Relaxed surfaces of Cu23In6 (Fm-3m)

Miller indices refer to the conventional cell with roughly a = 11.8 Å. A slab's termination, or an adsorbate's site, needn't be the most stable one. Unless it was free, the lattice is the bulk crystal's, which may come from another functional.

A (100) slab (46 Cu and 12 In atoms), relaxed in r2SCAN with the first 29 atoms held:
58
Lattice="8.2569 0 0 0 8.2569 0 0 0 24.6221" pbc="T T F"
Cu 1.823 0 6.132
Cu 6.434 0 6.132
Cu 0 1.823 6.132
Cu 0 6.434 6.132
Cu 4.128 1.185 6.496
Cu 1.185 4.128 6.496
Cu 7.072 4.128 6.496
Cu 4.128 7.072 6.496
In 4.128 4.128 6.82
Cu 2.138 2.138 7.374
Cu 6.119 2.138 7.374
Cu 2.138 6.119 7.374
Cu 6.119 6.119 7.374
In 0 0 8.197
Cu 2.822 0 8.37
Cu 5.435 0 8.37
Cu 0 2.822 8.37
Cu 0 5.435 8.37
Cu 4.128 2.156 8.969
Cu 2.156 4.128 8.969
Cu 6.101 4.128 8.969
Cu 4.128 6.101 8.969
Cu 4.128 0 10.364
In 1.75 1.75 10.364
In 6.507 1.75 10.364
Cu 0 4.128 10.364
Cu 4.128 4.128 10.364
In 1.75 6.507 10.364
In 6.507 6.507 10.364
Cu 4.128 2.163 11.782
Cu 2.163 4.128 11.782
Cu 6.094 4.128 11.782
Cu 4.128 6.094 11.782
Cu 2.817 0 12.363
Cu 5.44 0 12.363
Cu 0 2.817 12.363
Cu 0 5.44 12.363
In 0 0 12.822
Cu 2.073 2.073 13.282
Cu 6.184 2.073 13.282
Cu 2.073 6.184 13.282
Cu 6.184 6.184 13.282
In 4.128 4.128 13.791
Cu 4.128 1.261 14.222
Cu 1.261 4.128 14.222
Cu 6.996 4.128 14.222
Cu 4.128 6.996 14.222
Cu 1.954 0 14.824
Cu 6.303 0 14.824
Cu 0 1.954 14.824
Cu 0 6.303 14.824
In 2.377 2.377 16.175
In 5.88 2.377 16.175
In 2.377 5.88 16.175
In 5.88 5.88 16.175
Cu 0 0 16.256
Cu 4.128 0 16.274
Cu 0 4.128 16.274

A (100) slab (46 Cu and 12 In atoms), relaxed in r2SCAN with the first 29 atoms held:
58
Lattice="8.2569 0 0 0 8.2569 0 0 0 24.6221" pbc="T T F"
Cu 0 0 5.868
Cu 4.128 0 5.855
Cu 0 4.128 5.855
In 2.384 2.384 5.954
In 5.873 2.384 5.954
In 2.384 5.873 5.954
In 5.873 5.873 5.954
Cu 1.959 0 7.292
Cu 6.298 0 7.292
Cu 0 1.959 7.292
Cu 0 6.298 7.292
Cu 4.128 1.264 7.908
Cu 1.264 4.128 7.908
Cu 6.993 4.128 7.908
Cu 4.128 6.993 7.908
In 4.128 4.128 8.359
Cu 2.064 2.064 8.839
Cu 6.193 2.064 8.839
Cu 2.064 6.193 8.839
Cu 6.193 6.193 8.839
In 0 0 9.283
Cu 2.823 0 9.762
Cu 5.434 0 9.762
Cu 0 2.823 9.762
Cu 0 5.434 9.762
Cu 4.128 2.156 10.364
Cu 2.156 4.128 10.364
Cu 6.101 4.128 10.364
Cu 4.128 6.101 10.364
Cu 4.128 0 11.771
In 1.788 1.788 11.786
In 6.469 1.788 11.786
Cu 0 4.128 11.771
Cu 4.128 4.128 11.785
In 1.788 6.469 11.786
In 6.469 6.469 11.786
Cu 4.128 2.191 13.245
Cu 2.191 4.128 13.245
Cu 6.066 4.128 13.245
Cu 4.128 6.066 13.245
Cu 2.831 0 13.78
Cu 5.426 0 13.78
Cu 0 2.831 13.78
Cu 0 5.426 13.78
In 0 0 13.939
Cu 2.127 2.127 14.796
Cu 6.13 2.127 14.796
Cu 2.127 6.13 14.796
Cu 6.13 6.13 14.796
In 4.128 4.128 15.408
Cu 4.128 1.186 15.673
Cu 1.186 4.128 15.673
Cu 7.071 4.128 15.673
Cu 4.128 7.071 15.673
Cu 1.821 0 16.028
Cu 6.436 0 16.028
Cu 0 1.821 16.028
Cu 0 6.436 16.028

A (100) slab with Cl added as an adsorbate (1 Cl, 46 Cu and 12 In atoms), relaxed in r2SCAN with the first 29 atoms held:
59
Lattice="8.2569 0 0 0 8.2569 0 0 0 24.6221" pbc="T T F"
Cu 0 0 5.868
Cu 4.128 0 5.855
Cu 0 4.128 5.855
In 2.384 2.384 5.954
In 5.873 2.384 5.954
In 2.384 5.873 5.954
In 5.873 5.873 5.954
Cu 1.959 0 7.292
Cu 6.298 0 7.292
Cu 0 1.959 7.292
Cu 0 6.298 7.292
Cu 4.128 1.264 7.908
Cu 1.264 4.128 7.908
Cu 6.993 4.128 7.908
Cu 4.128 6.993 7.908
In 4.128 4.128 8.359
Cu 2.064 2.064 8.839
Cu 6.193 2.064 8.839
Cu 2.064 6.193 8.839
Cu 6.193 6.193 8.839
In 0 0 9.283
Cu 2.823 0 9.762
Cu 5.434 0 9.762
Cu 0 2.823 9.762
Cu 0 5.434 9.762
Cu 4.128 2.156 10.364
Cu 2.156 4.128 10.364
Cu 6.101 4.128 10.364
Cu 4.128 6.101 10.364
Cu 4.128 0 11.787
In 1.783 1.783 11.769
In 6.474 1.783 11.769
Cu 0 4.128 11.787
Cu 4.128 4.128 11.771
In 1.783 6.474 11.769
In 6.474 6.474 11.769
Cu 4.128 2.181 13.216
Cu 2.181 4.128 13.216
Cu 6.076 4.128 13.216
Cu 4.128 6.076 13.216
Cu 2.805 0 13.793
Cu 5.452 0 13.793
Cu 0 2.805 13.793
Cu 0 5.452 13.793
In 0 0 13.889
Cu 2.128 2.128 14.774
Cu 6.129 2.128 14.774
Cu 2.128 6.129 14.774
Cu 6.129 6.129 14.774
In 4.128 4.128 15.354
Cu 4.128 1.189 15.636
Cu 1.189 4.128 15.636
Cu 7.068 4.128 15.636
Cu 4.128 7.068 15.636
Cu 1.892 0 16.07
Cu 6.365 0 16.07
Cu 0 1.892 16.07
Cu 0 6.365 16.07
Cl 0 0 17.618

A (100) slab with Cl added as an adsorbate (1 Cl, 46 Cu and 12 In atoms), relaxed in r2SCAN with the first 29 atoms held:
59
Lattice="8.2569 0 0 0 8.2569 0 0 0 24.6221" pbc="T T F"
Cu 0 0 5.868
Cu 4.128 0 5.855
Cu 0 4.128 5.855
In 2.384 2.384 5.954
In 5.873 2.384 5.954
In 2.384 5.873 5.954
In 5.873 5.873 5.954
Cu 1.959 0 7.292
Cu 6.298 0 7.292
Cu 0 1.959 7.292
Cu 0 6.298 7.292
Cu 4.128 1.264 7.908
Cu 1.264 4.128 7.908
Cu 6.993 4.128 7.908
Cu 4.128 6.993 7.908
In 4.128 4.128 8.359
Cu 2.064 2.064 8.839
Cu 6.193 2.064 8.839
Cu 2.064 6.193 8.839
Cu 6.193 6.193 8.839
In 0 0 9.283
Cu 2.823 0 9.762
Cu 5.434 0 9.762
Cu 0 2.823 9.762
Cu 0 5.434 9.762
Cu 4.128 2.156 10.364
Cu 2.156 4.128 10.364
Cu 6.101 4.128 10.364
Cu 4.128 6.101 10.364
In 1.786 1.797 11.784
In 6.471 1.797 11.784
Cu 0 4.12 11.776
Cu 4.128 4.13 11.793
In 1.779 6.463 11.771
In 6.478 6.463 11.771
Cu 4.128 8.253 11.751
Cu 4.128 2.181 13.218
Cu 4.128 6.08 13.222
Cu 2.181 4.134 13.278
Cu 6.076 4.134 13.278
Cu 2.827 0.007 13.743
Cu 5.43 0.007 13.743
Cu 0 2.834 13.805
Cu 0 5.412 13.804
In 0 8.194 13.937
Cu 2.125 2.123 14.759
Cu 6.132 2.123 14.759
Cu 2.116 6.143 14.752
Cu 6.141 6.143 14.752
In 4.128 4.136 15.372
Cu 4.128 1.192 15.64
Cu 4.128 7.071 15.629
Cu 1.232 4.096 15.731
Cu 7.025 4.096 15.731
Cu 1.883 0.018 16.005
Cu 6.374 0.018 16.005
Cu 0 1.714 15.991
Cu 0 6.567 16.076
Cl 0 4.861 17.626

A (100) slab with Cl added as an adsorbate (1 Cl, 46 Cu and 12 In atoms), relaxed in r2SCAN with the first 29 atoms held:
59
Lattice="8.2569 0 0 0 8.2569 0 0 0 24.6221" pbc="T T F"
Cu 1.823 0 6.132
Cu 6.434 0 6.132
Cu 0 1.823 6.132
Cu 0 6.434 6.132
Cu 4.128 1.185 6.496
Cu 1.185 4.128 6.496
Cu 7.072 4.128 6.496
Cu 4.128 7.072 6.496
In 4.128 4.128 6.82
Cu 2.138 2.138 7.374
Cu 6.119 2.138 7.374
Cu 2.138 6.119 7.374
Cu 6.119 6.119 7.374
In 0 0 8.197
Cu 2.822 0 8.37
Cu 5.435 0 8.37
Cu 0 2.822 8.37
Cu 0 5.435 8.37
Cu 4.128 2.156 8.969
Cu 2.156 4.128 8.969
Cu 6.101 4.128 8.969
Cu 4.128 6.101 8.969
Cu 4.128 0 10.364
In 1.75 1.75 10.364
In 6.507 1.75 10.364
Cu 0 4.128 10.364
Cu 4.128 4.128 10.364
In 1.75 6.507 10.364
In 6.507 6.507 10.364
Cu 4.121 2.14 11.758
Cu 2.139 4.121 11.757
Cu 6.1 4.156 11.796
Cu 4.155 6.101 11.795
Cu 5.455 0.016 12.361
Cu 8.236 2.826 12.382
Cu 0.014 5.455 12.36
Cu 2.826 8.237 12.383
In 8.25 8.251 12.804
Cu 2.055 2.056 13.256
Cu 6.147 2.12 13.298
Cu 2.118 6.148 13.296
Cu 6.194 6.195 13.317
In 4.098 4.098 13.734
Cu 4.103 1.279 14.227
Cu 1.278 4.105 14.225
Cu 7.037 4.142 14.262
Cu 4.14 7.038 14.26
Cu 6.308 0.02 14.802
Cu 8.234 1.855 14.823
Cu 0.017 6.31 14.802
Cu 1.853 8.234 14.825
In 2.312 2.313 16.209
In 5.886 2.392 16.189
In 5.777 5.784 16.152
In 2.389 5.886 16.187
Cu 4.006 0.081 16.28
Cu 0.081 4.006 16.28
Cu 8.211 8.213 16.418
Cl 7.14 7.148 18.08

A (100) slab with OH added as an adsorbate (46 Cu, 1 H, 12 In and 1 O atoms), relaxed in r2SCAN with the first 29 atoms held:
60
Lattice="8.2569 0 0 0 8.2569 0 0 0 24.6221" pbc="T T F"
Cu 0 0 5.868
Cu 4.128 0 5.855
Cu 0 4.128 5.855
In 2.384 2.384 5.954
In 5.873 2.384 5.954
In 2.384 5.873 5.954
In 5.873 5.873 5.954
Cu 1.959 0 7.292
Cu 6.298 0 7.292
Cu 0 1.959 7.292
Cu 0 6.298 7.292
Cu 4.128 1.264 7.908
Cu 1.264 4.128 7.908
Cu 6.993 4.128 7.908
Cu 4.128 6.993 7.908
In 4.128 4.128 8.359
Cu 2.064 2.064 8.839
Cu 6.193 2.064 8.839
Cu 2.064 6.193 8.839
Cu 6.193 6.193 8.839
In 0 0 9.283
Cu 2.823 0 9.762
Cu 5.434 0 9.762
Cu 0 2.823 9.762
Cu 0 5.434 9.762
Cu 4.128 2.156 10.364
Cu 2.156 4.128 10.364
Cu 6.101 4.128 10.364
Cu 4.128 6.101 10.364
Cu 4.128 0 11.786
In 1.788 1.788 11.77
In 6.469 1.788 11.77
Cu 0 4.128 11.786
Cu 4.128 4.128 11.775
In 1.788 6.469 11.77
In 6.469 6.469 11.77
Cu 4.128 2.181 13.224
Cu 2.181 4.128 13.224
Cu 6.076 4.128 13.224
Cu 4.128 6.076 13.224
In 0 0 13.836
Cu 2.806 0 13.792
Cu 5.451 0 13.792
Cu 0 2.806 13.792
Cu 0 5.451 13.792
Cu 2.132 2.132 14.786
Cu 6.125 2.132 14.786
Cu 2.132 6.125 14.786
Cu 6.125 6.125 14.786
In 4.128 4.128 15.364
Cu 4.128 1.182 15.647
Cu 1.182 4.128 15.647
Cu 7.074 4.128 15.647
Cu 4.128 7.074 15.647
Cu 1.883 0 16.064
Cu 6.374 0 16.064
Cu 0 1.883 16.064
Cu 0 6.374 16.064
O 0 0 17.091
H 0 0 18.056

A (100) slab with OH added as an adsorbate (46 Cu, 1 H, 12 In and 1 O atoms), relaxed in r2SCAN with the first 29 atoms held:
60
Lattice="8.2569 0 0 0 8.2569 0 0 0 24.6221" pbc="T T F"
Cu 0 0 5.868
Cu 4.128 0 5.855
Cu 0 4.128 5.855
In 2.384 2.384 5.954
In 5.873 2.384 5.954
In 2.384 5.873 5.954
In 5.873 5.873 5.954
Cu 1.959 0 7.292
Cu 6.298 0 7.292
Cu 0 1.959 7.292
Cu 0 6.298 7.292
Cu 4.128 1.264 7.908
Cu 1.264 4.128 7.908
Cu 6.993 4.128 7.908
Cu 4.128 6.993 7.908
In 4.128 4.128 8.359
Cu 2.064 2.064 8.839
Cu 6.193 2.064 8.839
Cu 2.064 6.193 8.839
Cu 6.193 6.193 8.839
In 0 0 9.283
Cu 2.823 0 9.762
Cu 5.434 0 9.762
Cu 0 2.823 9.762
Cu 0 5.434 9.762
Cu 4.128 2.156 10.364
Cu 2.156 4.128 10.364
Cu 6.101 4.128 10.364
Cu 4.128 6.101 10.364
In 1.789 1.765 11.771
In 6.481 1.776 11.762
Cu 4.126 4.131 11.774
Cu 0.004 4.154 11.777
In 1.802 6.455 11.791
In 6.492 6.468 11.771
Cu 4.103 8.253 11.777
Cu 4.138 2.173 13.213
Cu 2.183 4.085 13.227
Cu 6.084 4.119 13.213
Cu 4.172 6.074 13.227
Cu 0.001 2.773 13.728
Cu 5.484 8.256 13.728
Cu 0.015 5.419 13.826
Cu 2.837 8.242 13.826
In 0.06 8.197 13.98
Cu 2.148 6.109 14.743
Cu 2.12 2.076 14.783
Cu 6.122 2.135 14.776
Cu 6.181 6.137 14.783
In 4.141 4.116 15.343
Cu 4.137 1.169 15.633
Cu 1.212 4.092 15.618
Cu 7.088 4.119 15.633
Cu 4.165 7.045 15.618
Cu 6.389 0.021 15.99
Cu 8.236 1.868 15.99
Cu 1.928 0.011 16.169
Cu 8.246 6.329 16.169
O 0.915 7.342 17.522
H 0.39 7.867 18.133

A (110) slab (69 Cu and 18 In atoms), relaxed in r2SCAN with the first 43 atoms held:
87
Lattice="8.2569 0 0 0 11.6771 0 0 0 25.4198" pbc="T T F"
Cu 0 4.123 6.299
Cu 0 7.554 6.299
In 2.348 0 6.452
In 5.909 0 6.452
In 1.96 5.839 6.538
In 6.297 5.839 6.538
Cu 2.011 2.87 6.632
Cu 6.246 2.87 6.632
Cu 2.011 8.808 6.632
Cu 6.246 8.808 6.632
Cu 4.128 4.357 6.678
Cu 4.128 7.32 6.678
Cu 0 1.462 6.762
Cu 0 10.215 6.762
Cu 4.128 1.985 7.405
Cu 4.128 9.692 7.405
Cu 0 0 8.702
Cu 2.812 3.825 8.72
Cu 5.445 3.825 8.72
Cu 2.812 7.852 8.72
Cu 5.445 7.852 8.72
Cu 4.128 0 8.773
Cu 1.977 1.414 8.773
Cu 6.28 1.414 8.773
In 0 3.388 8.822
Cu 4.128 5.839 8.766
In 0 8.289 8.822
Cu 1.977 10.263 8.773
Cu 6.28 10.263 8.773
Cu 4.128 1.996 10.048
Cu 4.128 9.681 10.048
In 1.75 5.839 10.493
In 6.507 5.839 10.493
Cu 0 1.395 10.716
Cu 0 10.282 10.716
Cu 2.064 2.919 10.807
Cu 6.193 2.919 10.807
Cu 2.064 8.758 10.807
Cu 6.193 8.758 10.807
Cu 4.128 4.444 10.899
Cu 4.128 7.233 10.899
In 2.378 0 11.121
In 5.879 0 11.121
Cu 0 3.849 11.599
Cu 0 7.828 11.599
Cu 0 0 12.822
Cu 1.315 1.998 12.867
Cu 6.942 1.998 12.867
In 4.128 2.523 12.873
Cu 2.14 4.47 12.923
Cu 6.117 4.47 12.923
Cu 0 5.839 12.925
Cu 4.128 5.839 12.915
Cu 2.14 7.207 12.923
Cu 6.117 7.207 12.923
In 4.128 9.154 12.873
Cu 1.315 9.679 12.867
Cu 6.942 9.679 12.867
Cu 0 3.787 14.155
Cu 0 7.89 14.155
In 2.484 0 14.467
In 5.773 0 14.467
Cu 2.078 2.898 14.934
Cu 6.179 2.898 14.934
Cu 4.128 4.42 14.892
Cu 4.128 7.257 14.892
Cu 2.078 8.779 14.934
Cu 6.179 8.779 14.934
Cu 0 1.313 14.992
Cu 0 10.364 14.992
In 1.668 5.839 15.411
In 6.589 5.839 15.411
Cu 4.128 1.985 15.811
Cu 4.128 9.692 15.811
Cu 2.004 1.29 16.846
Cu 6.253 1.29 16.846
Cu 2.004 10.387 16.846
Cu 6.253 10.387 16.846
Cu 4.128 5.839 16.891
In 0 3.212 17.02
Cu 2.813 3.763 17.008
Cu 5.444 3.763 17.008
Cu 2.813 7.914 17.008
Cu 5.444 7.914 17.008
In 0 8.465 17.02
Cu 0 0 17.12
Cu 4.128 0 17.124

A (110) slab (69 Cu and 18 In atoms), relaxed in r2SCAN with the first 44 atoms held:
87
Lattice="8.2569 0 0 0 11.6771 0 0 0 25.4198" pbc="T T F"
Cu 0 0 5.802
Cu 4.128 0 5.824
In 0 3.236 5.909
Cu 2.816 3.771 5.925
Cu 5.441 3.771 5.925
Cu 2.816 7.906 5.925
Cu 5.441 7.906 5.925
In 0 8.441 5.909
Cu 2.003 1.297 6.082
Cu 6.254 1.297 6.082
Cu 4.128 5.839 6.059
Cu 2.003 10.38 6.082
Cu 6.254 10.38 6.082
Cu 4.128 1.993 7.125
Cu 4.128 9.684 7.125
In 1.674 5.839 7.565
In 6.583 5.839 7.565
Cu 0 1.329 7.913
Cu 0 10.348 7.913
Cu 2.073 2.913 7.995
Cu 6.184 2.913 7.995
Cu 2.073 8.764 7.995
Cu 6.184 8.764 7.995
Cu 4.128 4.422 8.064
Cu 4.128 7.255 8.064
In 2.478 0 8.449
In 5.779 0 8.449
Cu 0 3.803 8.792
Cu 0 7.874 8.792
Cu 0 0 10.048
Cu 1.306 1.996 10.048
Cu 6.951 1.996 10.048
In 4.128 2.475 10.048
Cu 2.156 4.444 10.048
Cu 6.101 4.444 10.048
Cu 0 5.839 10.048
Cu 4.128 5.839 10.048
Cu 2.156 7.233 10.048
Cu 6.101 7.233 10.048
In 4.128 9.202 10.048
Cu 1.306 9.681 10.048
Cu 6.951 9.681 10.048
Cu 0 3.842 11.354
Cu 0 7.835 11.354
In 2.389 0 11.814
In 5.868 0 11.814
Cu 2.071 2.934 12.112
Cu 6.186 2.934 12.112
Cu 4.128 4.456 12.056
Cu 4.128 7.221 12.056
Cu 2.071 8.743 12.112
Cu 6.186 8.743 12.112
Cu 0 1.373 12.199
Cu 0 10.304 12.199
In 1.75 5.839 12.465
In 6.507 5.839 12.465
Cu 4.128 2.025 12.886
Cu 4.128 9.652 12.886
Cu 4.128 0 14.128
Cu 1.977 1.416 14.149
Cu 6.28 1.416 14.149
In 0 3.375 14.094
In 0 8.302 14.094
Cu 1.977 10.262 14.149
Cu 6.28 10.262 14.149
Cu 0 0 14.225
Cu 2.806 3.827 14.219
Cu 5.451 3.827 14.219
Cu 4.128 5.839 14.2
Cu 2.806 7.85 14.219
Cu 5.451 7.85 14.219
Cu 4.128 1.975 15.522
Cu 4.128 9.702 15.522
Cu 0 1.46 16.164
Cu 0 10.217 16.164
Cu 2.01 2.861 16.302
Cu 6.247 2.861 16.302
Cu 4.128 4.337 16.265
Cu 4.128 7.34 16.265
Cu 2.01 8.816 16.302
Cu 6.247 8.816 16.302
In 1.967 5.839 16.376
In 6.29 5.839 16.376
In 2.347 0 16.471
In 5.91 0 16.471
Cu 0 4.129 16.611
Cu 0 7.548 16.611

A (110) slab with Cl added as an adsorbate (1 Cl, 69 Cu and 18 In atoms), relaxed in r2SCAN with the first 43 atoms held:
88
Lattice="8.2569 0 0 0 11.6771 0 0 0 25.4198" pbc="T T F"
Cu 0 4.123 6.299
Cu 0 7.554 6.299
In 2.348 0 6.452
In 5.909 0 6.452
In 1.96 5.839 6.538
In 6.297 5.839 6.538
Cu 2.011 2.87 6.632
Cu 6.246 2.87 6.632
Cu 2.011 8.808 6.632
Cu 6.246 8.808 6.632
Cu 4.128 4.357 6.678
Cu 4.128 7.32 6.678
Cu 0 1.462 6.762
Cu 0 10.215 6.762
Cu 4.128 1.985 7.405
Cu 4.128 9.692 7.405
Cu 0 0 8.702
Cu 2.812 3.825 8.72
Cu 5.445 3.825 8.72
Cu 2.812 7.852 8.72
Cu 5.445 7.852 8.72
Cu 4.128 0 8.773
Cu 1.977 1.414 8.773
Cu 6.28 1.414 8.773
In 0 3.388 8.822
Cu 4.128 5.839 8.766
In 0 8.289 8.822
Cu 1.977 10.263 8.773
Cu 6.28 10.263 8.773
Cu 4.128 1.996 10.048
Cu 4.128 9.681 10.048
In 1.75 5.839 10.493
In 6.507 5.839 10.493
Cu 0 1.395 10.716
Cu 0 10.282 10.716
Cu 2.064 2.919 10.807
Cu 6.193 2.919 10.807
Cu 2.064 8.758 10.807
Cu 6.193 8.758 10.807
Cu 4.128 4.444 10.899
Cu 4.128 7.233 10.899
In 2.378 0 11.121
In 5.879 0 11.121
Cu 0 3.851 11.59
Cu 0 7.825 11.594
Cu 0 0.022 12.815
Cu 1.343 2.019 12.908
Cu 6.914 2.019 12.908
In 4.128 2.573 12.907
Cu 2.133 4.485 12.912
Cu 6.123 4.485 12.912
Cu 0 5.841 12.938
Cu 4.128 5.841 12.931
Cu 2.13 7.197 12.919
Cu 6.127 7.197 12.919
In 4.128 9.095 12.913
Cu 1.307 9.688 12.857
Cu 6.95 9.688 12.857
Cu 0 3.783 14.132
Cu 0 7.891 14.158
In 2.489 0 14.436
In 5.768 0 14.436
Cu 2.088 8.778 14.906
Cu 6.169 8.778 14.906
Cu 0 1.321 14.979
Cu 2.068 2.998 15.003
Cu 6.189 2.998 15.003
Cu 4.128 4.466 14.972
Cu 4.128 7.173 14.982
Cu 0 10.362 14.978
In 1.682 5.836 15.413
In 6.575 5.836 15.413
Cu 4.128 1.994 15.738
Cu 4.128 9.691 15.779
Cu 2.006 1.266 16.799
Cu 6.251 1.266 16.799
Cu 2.002 10.391 16.813
Cu 6.255 10.391 16.813
In 0 3.175 17.026
Cu 4.128 5.881 17.044
Cu 2.793 7.955 17.006
Cu 5.464 7.955 17.006
In 0 8.47 17.017
Cu 0 -0.001 17.097
Cu 4.128 0.009 17.062
Cu 2.779 3.676 17.147
Cu 5.478 3.676 17.147
Cl 4.128 4.461 18.88

A (110) slab with Cl added as an adsorbate (1 Cl, 69 Cu and 18 In atoms), relaxed in r2SCAN with the first 43 atoms held:
88
Lattice="8.2569 0 0 0 11.6771 0 0 0 25.4198" pbc="T T F"
Cu 0 4.123 6.299
Cu 0 7.554 6.299
In 2.348 0 6.452
In 5.909 0 6.452
In 1.96 5.839 6.538
In 6.297 5.839 6.538
Cu 2.011 2.87 6.632
Cu 6.246 2.87 6.632
Cu 2.011 8.808 6.632
Cu 6.246 8.808 6.632
Cu 4.128 4.357 6.678
Cu 4.128 7.32 6.678
Cu 0 1.462 6.762
Cu 0 10.215 6.762
Cu 4.128 1.985 7.405
Cu 4.128 9.692 7.405
Cu 0 0 8.702
Cu 2.812 3.825 8.72
Cu 5.445 3.825 8.72
Cu 2.812 7.852 8.72
Cu 5.445 7.852 8.72
Cu 4.128 0 8.773
Cu 1.977 1.414 8.773
Cu 6.28 1.414 8.773
In 0 3.388 8.822
Cu 4.128 5.839 8.766
In 0 8.289 8.822
Cu 1.977 10.263 8.773
Cu 6.28 10.263 8.773
Cu 4.128 1.996 10.048
Cu 4.128 9.681 10.048
In 1.75 5.839 10.493
In 6.507 5.839 10.493
Cu 0 1.395 10.716
Cu 0 10.282 10.716
Cu 2.064 2.919 10.807
Cu 6.193 2.919 10.807
Cu 2.064 8.758 10.807
Cu 6.193 8.758 10.807
Cu 4.128 4.444 10.899
Cu 4.128 7.233 10.899
In 2.378 0 11.121
In 5.879 0 11.121
Cu 0.004 3.849 11.605
Cu 0.004 7.828 11.605
Cu 8.185 0 12.819
Cu 1.285 1.977 12.85
Cu 1.285 9.7 12.85
Cu 6.889 2.027 12.945
In 4.151 2.553 12.902
Cu 2.158 4.456 12.921
Cu 6.135 4.457 12.88
Cu 4.144 5.839 12.932
Cu 2.158 7.221 12.921
Cu 6.135 7.22 12.88
In 4.151 9.124 12.902
Cu 6.889 9.65 12.945
Cu 0.036 5.839 12.959
Cu 0.046 3.747 14.188
Cu 0.046 7.93 14.188
In 2.469 0 14.416
In 5.721 0 14.433
Cu 2.223 2.801 14.861
Cu 2.223 8.876 14.861
Cu 8.241 1.327 14.985
Cu 4.094 4.501 14.985
Cu 4.094 7.176 14.985
Cu 8.241 10.35 14.985
Cu 6.137 3.015 15.056
Cu 6.137 8.662 15.056
In 6.595 5.839 15.19
In 1.603 5.839 15.339
Cu 4.135 2.369 16.321
Cu 4.135 9.308 16.321
Cu 4.085 0 16.671
Cu 1.98 1.296 16.798
Cu 6.215 1.262 16.802
Cu 1.98 10.381 16.798
Cu 6.215 10.415 16.802
Cu 2.357 3.858 16.989
Cu 3.751 5.839 17.043
Cu 2.357 7.819 16.989
Cu 8.238 0 17.08
In 8.148 3.07 17.14
Cu 5.65 4.131 17.136
Cu 5.65 7.546 17.136
In 8.148 8.607 17.14
Cl 5.31 5.839 18.753

A (110) slab with Cl added as an adsorbate (1 Cl, 69 Cu and 18 In atoms), relaxed in r2SCAN with the first 43 atoms held:
88
Lattice="8.2569 0 0 0 11.6771 0 0 0 25.4198" pbc="T T F"
Cu 0 4.123 6.299
Cu 0 7.554 6.299
In 2.348 0 6.452
In 5.909 0 6.452
In 1.96 5.839 6.538
In 6.297 5.839 6.538
Cu 2.011 2.87 6.632
Cu 6.246 2.87 6.632
Cu 2.011 8.808 6.632
Cu 6.246 8.808 6.632
Cu 4.128 4.357 6.678
Cu 4.128 7.32 6.678
Cu 0 1.462 6.762
Cu 0 10.215 6.762
Cu 4.128 1.985 7.405
Cu 4.128 9.692 7.405
Cu 0 0 8.702
Cu 2.812 3.825 8.72
Cu 5.445 3.825 8.72
Cu 2.812 7.852 8.72
Cu 5.445 7.852 8.72
Cu 4.128 0 8.773
Cu 1.977 1.414 8.773
Cu 6.28 1.414 8.773
In 0 3.388 8.822
Cu 4.128 5.839 8.766
In 0 8.289 8.822
Cu 1.977 10.263 8.773
Cu 6.28 10.263 8.773
Cu 4.128 1.996 10.048
Cu 4.128 9.681 10.048
In 1.75 5.839 10.493
In 6.507 5.839 10.493
Cu 0 1.395 10.716
Cu 0 10.282 10.716
Cu 2.064 2.919 10.807
Cu 6.193 2.919 10.807
Cu 2.064 8.758 10.807
Cu 6.193 8.758 10.807
Cu 4.128 4.444 10.899
Cu 4.128 7.233 10.899
In 2.378 0 11.121
In 5.879 0 11.121
Cu 0 3.851 11.591
Cu 0 7.826 11.591
Cu 0 0 12.821
Cu 1.33 1.994 12.881
Cu 6.927 1.994 12.881
In 4.128 2.552 12.905
Cu 2.136 4.473 12.908
Cu 6.12 4.473 12.908
Cu 0 5.839 12.943
Cu 4.128 5.839 12.901
Cu 2.136 7.204 12.908
Cu 6.12 7.204 12.908
In 4.128 9.126 12.905
Cu 1.33 9.683 12.881
Cu 6.927 9.683 12.881
Cu 0 3.775 14.141
Cu 0 7.902 14.141
In 2.493 0 14.478
In 5.764 0 14.478
Cu 2.085 2.93 14.948
Cu 6.172 2.93 14.948
Cu 4.128 4.473 14.923
Cu 4.128 7.204 14.923
Cu 2.085 8.747 14.948
Cu 6.172 8.747 14.948
Cu 0 1.322 14.984
Cu 0 10.355 14.984
In 1.681 5.839 15.372
In 6.576 5.839 15.372
Cu 4.128 2.035 15.838
Cu 4.128 9.642 15.838
Cu 2.003 1.291 16.839
Cu 6.254 1.291 16.839
Cu 2.003 10.386 16.839
Cu 6.254 10.386 16.839
In 0 3.207 17.031
Cu 2.766 3.764 17.049
Cu 5.491 3.764 17.049
Cu 4.128 5.839 16.95
Cu 2.766 7.913 17.049
Cu 5.491 7.913 17.049
In 0 8.47 17.031
Cu 0 0 17.093
Cu 4.128 0 17.066
Cl 4.128 5.839 19.106
